Relaxed point defects in Ca2Hf7O16 (R-3)

Each is one defect in a periodic cell, named by the atoms that it adds and removes. Nearby atoms may have rearranged, and its site needn't be the most stable one. Unless it was free, the lattice is the bulk crystal's, which may come from another functional.

Hf in place of one O atom (Ca6Hf22O47, charge +1, atomic moments summing to 0.9 μB), loosely relaxed in r2SCAN:
75
Lattice="-3.1636 -1.8265 -8.785 -9.4907 -5.4794 0 -9.4907 5.4794 0" pbc="T T T"
Ca -12.633 -0.024 -8.774
Hf -21.854 -1.835 -8.683
Ca -16.077 1.549 -8.627
Ca -16.069 -5.153 -8.537
O -5.069 -1.72 -7.962
O -11.702 -5.712 -7.741
O -8.66 -3.435 -7.717
O -11.237 -1.761 -7.712
O -17.618 -1.738 -7.709
O -14.911 -0.286 -7.719
O -8.599 -0.28 -7.659
O -11.758 1.998 -7.723
O -15.033 -3.309 -7.641
O -12.667 -3.626 -6.555
O -6.324 -3.65 -6.347
O -12.654 -0.031 -6.266
O -9.488 1.832 -6.317
O -9.534 -5.479 -6.195
O -6.323 0.029 -6.233
Hf -5.532 -1.812 -5.855
Hf -8.336 -3.874 -5.761
Hf -11.89 -1.872 -5.767
Hf -18.166 -1.812 -5.782
Hf -14.619 0.209 -5.77
Hf -11.471 1.558 -5.756
Hf -11.525 -5.168 -5.712
Hf -14.579 -3.826 -5.742
Hf -8.314 0.221 -5.714
O -10.398 -3.285 -5.273
O -3.992 -0.33 -5.348
O -13.589 2.169 -5.256
O -16.787 -3.34 -5.165
O -14.065 -1.879 -5.186
O -7.692 -1.898 -5.213
O -16.639 -0.23 -5.192
O -10.319 -0.231 -5.159
O -10.882 3.551 -5.184
O -5.473 -1.595 -3.672
O -8.527 -3.953 -3.623
O -18.145 -1.602 -3.594
O -11.835 -1.517 -3.567
O -8.118 0.045 -3.566
O -14.434 0.13 -3.622
O -11.707 1.497 -3.592
O -11.25 -5.449 -3.498
O -5.432 1.5 -3.531
Hf -10.699 -3.386 -3.175
Hf -4.071 0.021 -3.221
Hf -10.631 3.333 -3.112
Hf -13.755 -2.144 -3.018
Hf -7.522 -2.029 -3.034
Hf -16.577 0.002 -3.05
Hf -10.305 -0.045 -2.988
Hf -13.811 2.066 -3.04
Hf -7.478 2.063 -3.009
O -15.777 -1.807 -2.569
O -6.323 -3.624 -2.49
O -9.514 -1.882 -2.451
O -3.086 -1.778 -2.433
O -9.482 1.788 -2.449
O -12.499 -3.656 -2.096
Hf -2.169 0.02 -1.318
O -13.616 -1.505 -1.067
O -7.211 -1.476 -1.122
O -10.863 -0.031 -1.054
O -13.553 1.558 -1.107
O -7.147 1.592 -1.072
O -10.268 4.003 -1.146
O -17.062 -0.021 -1.036
O -4.411 -0.024 -1.02
Ca -6.345 -3.641 -0.011
Ca -15.81 -1.828 -0.02
Ca -9.404 -1.691 -0.028
Hf -12.672 0.01 -0.011
Hf -6.293 0.024 -0.008

Hf in place of one O atom (Ca6Hf22O47, charge +5, atomic moments summing to 0.8 μB), loosely relaxed in r2SCAN:
75
Lattice="-3.1636 -1.8265 -8.785 -9.4907 -5.4794 0 -9.4907 5.4794 0" pbc="T T T"
Ca -12.672 -3.579 -8.762
Ca -12.635 -0.055 -8.766
Hf -21.937 -1.846 -8.667
Ca -15.999 1.423 -8.61
Ca -6.604 0.236 -8.518
O -5.13 -1.78 -8.009
O -8.593 -3.408 -7.801
O -11.269 -1.82 -7.756
O -11.789 -5.692 -7.74
O -14.948 -3.398 -7.746
O -17.618 -1.891 -7.745
O -14.939 -0.377 -7.716
O -8.679 -0.227 -7.656
O -11.686 2.122 -7.671
O -15.826 1.795 -6.385
O -9.535 -5.504 -6.3
O -12.679 -3.622 -6.314
O -12.639 0.023 -6.324
O -6.384 0.026 -6.249
O -9.539 1.878 -6.031
Hf -8.353 -3.861 -5.851
Hf -5.579 -1.837 -5.937
Hf -11.532 -5.252 -5.798
Hf -14.685 -3.789 -5.83
Hf -18.107 -1.785 -5.798
Hf -11.85 -1.803 -5.81
Hf -14.634 0.185 -5.815
Hf -8.365 0.198 -5.706
Hf -11.545 1.626 -5.706
O -10.412 -3.342 -5.302
O -7.736 -1.912 -5.254
O -14.055 -1.828 -5.267
O -4.082 -0.291 -5.345
O -16.7 -3.278 -5.16
O -16.664 -0.224 -5.187
O -13.624 2.161 -5.245
O -10.374 -0.31 -5.104
O -11.045 3.725 -5.042
O -5.551 -1.663 -3.745
O -8.553 -3.939 -3.644
O -14.702 -3.802 -3.561
O -11.879 -1.829 -3.568
O -18.205 -1.595 -3.581
O -14.426 0.09 -3.618
O -8.058 0.08 -3.587
O -11.726 1.482 -3.546
O -11.934 -4.795 -3.45
Hf -4.372 -0.115 -3.275
Hf -10.472 -3.333 -3.222
Hf -13.928 -1.844 -3.108
Hf -13.824 2.03 -3.053
Hf -7.51 -2.018 -3.049
Hf -16.671 0.023 -3.05
Hf -10.282 -0.003 -2.969
Hf -7.501 2.081 -3.015
Hf -10.625 3.288 -3.048
O -6.334 -3.655 -2.51
O -15.866 -1.754 -2.506
O -9.46 -1.795 -2.453
O -3.166 -1.713 -2.511
O -9.457 1.773 -2.399
Hf -2.246 -0.076 -1.403
O -10.421 -4.071 -1.293
O -13.503 -1.665 -1.161
O -7.114 -1.451 -1.179
O -4.315 0.244 -1.18
O -17.214 0.017 -1.078
O -10.874 -0.046 -1.07
O -13.534 1.506 -1.138
O -7.125 1.579 -1.11
O -10.418 3.903 -1.011
Ca -6.363 -3.634 -0.056
Hf -12.668 -0.058 -0.059
Hf -6.35 0.046 0
Ca -6.352 3.644 -0.027

Hf in place of one O atom (Ca6Hf22O47, charge -1, atomic moments summing to 0.6 μB), loosely relaxed in r2SCAN:
75
Lattice="-3.1636 -1.8265 -8.785 -9.4907 -5.4794 0 -9.4907 5.4794 0" pbc="T T T"
Hf -15.807 -1.821 -8.765
Hf -3.172 -1.822 -8.756
Ca -9.499 -5.46 -8.674
Hf -9.491 -1.845 -8.742
Ca -12.64 -0.024 -8.727
Ca -6.294 0.002 -8.707
O -11.725 -5.747 -7.73
O -15.044 -3.422 -7.698
O -4.975 -1.797 -7.699
O -17.605 -1.701 -7.716
O -11.231 -1.67 -7.693
O -14.809 -0.392 -7.68
O -8.442 -0.38 -7.715
O -11.789 2.072 -7.723
O -8.806 -3.42 -7.639
O -15.945 1.687 -6.579
O -12.678 -3.489 -6.537
O -9.37 1.754 -6.491
O -18.994 -0.014 -6.186
O -12.661 -0.001 -6.238
O -6.272 -0.038 -6.182
Hf -11.486 -5.043 -5.871
Hf -11.325 1.518 -5.855
Hf -14.668 -3.803 -5.756
Hf -5.737 -2.009 -5.842
Hf -18.13 -1.847 -5.765
Hf -11.864 -1.779 -5.765
Hf -8.249 0.19 -5.782
Hf -8.312 -3.916 -5.708
Hf -14.687 0.198 -5.739
O -16.747 -3.336 -5.175
O -10.487 -3.278 -5.152
O -7.826 -1.915 -5.219
O -16.645 -0.334 -5.17
O -10.271 -0.252 -5.188
O -13.8 2.009 -5.247
O -10.614 3.399 -5.167
O -13.429 -5.296 -5.08
O -14.036 -1.896 -5.134
Hf -3.176 -1.787 -4.562
O -5.399 -1.598 -3.663
O -11.716 1.619 -3.665
O -11.336 -5.479 -3.629
O -11.845 -1.537 -3.588
O -8.085 0.085 -3.61
O -8.616 -4.048 -3.549
O -18.098 -1.617 -3.53
O -14.446 0.038 -3.517
O -5.413 1.576 -3.478
Hf -7.458 -2.084 -3.063
Hf -10.657 -3.463 -3.01
Hf -13.851 -1.998 -2.965
Hf -16.63 0.027 -3.005
Hf -10.298 -0.022 -3.033
Hf -7.473 2.04 -2.966
Hf -4.014 0.142 -2.893
Hf -13.962 1.96 -2.95
Hf -10.541 3.405 -2.929
O -9.472 -1.839 -2.589
O -15.824 -1.791 -2.487
O -12.62 -3.581 -2.352
O -9.471 1.75 -2.35
O -6.391 -3.648 -2.195
O -10.325 -3.912 -1.066
O -7.277 -1.426 -1.141
O -17.263 -0.095 -1.072
O -10.894 -0.113 -1.105
O -13.408 1.651 -1.061
O -13.622 -1.485 -1.042
O -4.472 -0.179 -1.001
O -7.126 1.608 -1.041
O -10.51 3.949 -1.02
Ca -15.81 -1.807 -0.052
Ca -9.474 -1.806 -0.093
Ca -12.634 3.621 -0.027

Hf in place of one O atom (Ca6Hf22O47, charge -3, atomic moments summing to 0.9 μB), loosely relaxed in r2SCAN:
75
Lattice="-3.1636 -1.8265 -8.785 -9.4907 -5.4794 0 -9.4907 5.4794 0" pbc="T T T"
Hf -15.808 -1.818 -8.773
Hf -12.651 -7.265 -8.743
Hf -9.498 -1.872 -8.742
Ca -12.643 -0.055 -8.664
Ca -9.523 -5.467 -8.629
Ca -6.275 -0.009 -8.62
O -11.723 -5.731 -7.713
O -8.793 -3.458 -7.664
O -4.946 -1.77 -7.652
O -17.62 -1.668 -7.721
O -11.204 -1.656 -7.655
O -8.417 -0.429 -7.705
O -14.824 -0.348 -7.689
O -11.782 2.053 -7.72
O -15.143 -3.403 -7.649
O -12.738 -3.477 -6.684
O -15.947 1.745 -6.633
O -9.365 1.745 -6.559
O -12.674 -0.019 -6.191
O -6.291 -0.031 -6.151
O -9.559 -5.505 -6.124
Hf -11.311 1.481 -5.864
Hf -11.536 -4.934 -5.817
Hf -5.769 -2.005 -5.783
Hf -18.12 -1.846 -5.775
Hf -8.257 0.203 -5.782
Hf -8.304 -3.924 -5.685
Hf -14.599 -3.815 -5.716
Hf -11.927 -1.849 -5.706
Hf -14.712 0.256 -5.729
O -13.72 2.084 -5.309
O -16.78 -3.339 -5.151
O -10.385 -3.204 -5.224
O -7.836 -1.899 -5.238
O -14.138 -1.841 -5.181
O -16.662 -0.35 -5.207
O -10.266 -0.23 -5.172
O -3.991 -0.043 -5.226
O -10.542 3.295 -5.088
Hf -12.574 3.679 -4.548
O -5.408 -1.576 -3.657
O -11.321 -5.483 -3.643
O -11.844 -1.456 -3.552
O -8.103 0.089 -3.609
O -11.704 1.611 -3.637
O -8.645 -4.063 -3.547
O -18.089 -1.605 -3.497
O -14.419 0.054 -3.543
O -5.423 1.532 -3.509
Hf -10.778 -3.457 -3.081
Hf -7.469 -2.15 -3.082
Hf -13.796 -2.051 -3.031
Hf -10.277 -0.029 -3.021
Hf -16.604 0.062 -3.037
Hf -13.995 1.972 -2.976
Hf -7.457 2.043 -2.967
Hf -3.957 0.203 -2.936
Hf -10.492 3.387 -2.866
O -9.492 -1.864 -2.623
O -15.79 -1.794 -2.55
O -9.446 1.746 -2.296
O -12.642 -3.563 -2.106
O -6.395 -3.65 -2.114
O -10.299 -3.95 -1.103
O -13.636 -1.39 -1.099
O -7.313 -1.428 -1.148
O -4.502 -0.205 -1.069
O -17.25 -0.114 -1.074
O -10.861 -0.124 -1.072
O -13.397 1.667 -1.093
O -7.087 1.612 -1.043
O -10.512 3.948 -0.982
Ca -9.462 -1.864 -0.178
Ca -15.793 -1.783 -0.11
Ca -12.662 3.627 -0.061

Hf in place of one O atom (Ca6Hf22O47, charge -5, atomic moments summing to 0.6 μB), loosely relaxed in r2SCAN:
75
Lattice="-3.1636 -1.8265 -8.785 -9.4907 -5.4794 0 -9.4907 5.4794 0" pbc="T T T"
Hf -9.489 -1.88 -8.751
Hf -15.816 -1.821 -8.77
Ca -12.64 -0.102 -8.674
Hf -12.627 -7.26 -8.64
Ca -9.49 -5.469 -8.639
Ca -6.286 0.007 -8.629
O -11.719 1.911 -7.868
O -11.678 -5.555 -7.823
O -8.782 -3.461 -7.666
O -5.043 -1.779 -7.725
O -17.608 -1.655 -7.702
O -11.187 -1.681 -7.651
O -14.814 -0.376 -7.686
O -8.424 -0.419 -7.713
O -15.185 -3.399 -7.633
O -12.783 -3.438 -6.701
O -15.944 1.709 -6.636
O -9.354 1.77 -6.581
O -12.675 -0.036 -6.2
O -9.57 -5.518 -6.11
O -6.299 -0.023 -6.146
Hf -11.558 -4.927 -5.858
Hf -11.37 1.555 -5.944
Hf -5.719 -2.013 -5.812
Hf -8.274 0.212 -5.786
Hf -8.289 -3.921 -5.668
Hf -14.611 -3.801 -5.704
Hf -11.921 -1.854 -5.684
Hf -18.114 -1.84 -5.746
Hf -14.716 0.231 -5.714
O -13.769 1.998 -5.259
O -10.369 -3.201 -5.23
O -7.836 -1.895 -5.25
O -14.166 -1.828 -5.166
O -16.668 -0.352 -5.187
O -10.267 -0.198 -5.158
O -3.998 0.03 -5.22
O -16.787 -3.333 -5.135
O -10.436 3.201 -4.971
Hf -12.563 3.667 -4.615
O -5.397 -1.573 -3.667
O -11.308 -5.487 -3.648
O -8.094 0.098 -3.621
O -11.749 1.589 -3.578
O -8.651 -4.072 -3.535
O -11.855 -1.432 -3.538
O -14.443 0.042 -3.508
O -5.428 1.54 -3.499
O -18.061 -1.588 -3.442
Hf -10.78 -3.473 -3.086
Hf -7.461 -2.14 -3.117
Hf -13.789 -2.077 -3.036
Hf -10.304 -0.005 -3.039
Hf -16.604 0.066 -2.998
Hf -3.944 0.175 -2.973
Hf -13.98 1.978 -2.977
Hf -7.466 2.053 -2.958
Hf -10.524 3.4 -2.846
O -9.497 -1.856 -2.648
O -15.783 -1.802 -2.52
O -9.446 1.741 -2.297
O -12.638 -3.583 -2.104
O -6.392 -3.624 -2.112
O -7.307 -1.396 -1.177
O -10.295 -3.962 -1.09
O -13.626 -1.415 -1.088
O -4.527 -0.203 -1.088
O -10.869 -0.132 -1.068
O -13.417 1.663 -1.067
O -17.213 -0.077 -1.016
O -7.087 1.593 -1.048
O -10.499 3.973 -0.952
Ca -9.431 -1.874 -0.213
Ca -15.803 -1.813 -0.112
Ca -3.168 -1.82 -0.077

Hf in place of one Ca atom (Ca5Hf22O48, charge +1, atomic moments summing to 0.6 μB), loosely relaxed in r2SCAN:
75
Lattice="-3.1636 -1.8265 -8.785 -9.4907 -5.4794 0 -9.4907 5.4794 0" pbc="T T T"
Hf -15.807 -1.775 -8.782
Hf -3.209 -1.843 -8.776
Ca -12.7 -0.002 -8.767
Ca -6.301 -0.032 -8.763
Ca -9.472 -5.428 -8.72
Hf -15.819 1.824 -8.649
O -8.441 -3.471 -7.784
O -5.13 -1.92 -7.788
O -14.909 -0.084 -7.789
O -11.794 -5.864 -7.677
O -14.988 -3.282 -7.682
O -11.173 -1.799 -7.686
O -17.606 -1.725 -7.739
O -8.51 -0.318 -7.748
O -11.847 2.053 -7.737
O -6.332 -3.655 -6.545
O -9.492 1.827 -6.387
O -9.499 -5.455 -6.264
O -12.65 -3.651 -6.332
O -12.67 -0.018 -6.272
O -6.298 -0.006 -6.279
Hf -11.48 -5.281 -5.754
Hf -14.65 -3.853 -5.761
Hf -18.182 -1.818 -5.792
Hf -11.818 -1.818 -5.76
Hf -8.303 0.209 -5.801
Hf -11.483 1.603 -5.79
Hf -8.278 -3.881 -5.712
Hf -5.573 -1.852 -5.709
Hf -14.634 0.272 -5.715
O -16.784 -3.338 -5.209
O -10.425 -3.327 -5.189
O -14.041 -1.88 -5.184
O -7.729 -1.894 -5.229
O -16.639 -0.256 -5.22
O -4 -0.252 -5.181
O -10.308 -0.236 -5.21
O -13.604 2.161 -5.223
O -10.863 3.568 -5.202
O -11.282 -5.368 -3.59
O -8.56 -3.984 -3.558
O -18.18 -1.597 -3.628
O -11.808 -1.603 -3.6
O -14.391 0.093 -3.57
O -8.132 0.082 -3.618
O -11.649 1.487 -3.611
O -5.354 1.502 -3.609
O -5.545 -1.547 -3.542
Hf -10.673 -3.426 -2.994
Hf -7.494 -2.1 -3.004
Hf -13.833 -2.005 -3.024
Hf -16.634 0.017 -3.037
Hf -10.266 0.003 -3.012
Hf -3.945 0 -3.021
Hf -7.477 2.032 -3.042
Hf -13.908 2.072 -3.033
Hf -10.688 3.398 -3.031
O -12.665 3.643 -2.81
O -15.819 -1.812 -2.547
O -9.478 -1.828 -2.501
O -12.689 -3.635 -2.393
O -9.455 1.849 -2.39
O -15.823 1.777 -2.245
O -17.38 -0.158 -1.159
O -7.243 -1.533 -1.058
O -13.583 -1.358 -1.129
O -10.856 -0.009 -1.063
O -7.027 1.488 -1.149
O -10.387 -3.91 -1.042
O -4.263 -0.283 -0.966
O -13.43 1.932 -0.972
O -10.774 3.834 -0.975
Ca -15.826 -1.82 -0.039
Ca -9.488 -1.818 -0.02
Hf -6.298 -0.027 0
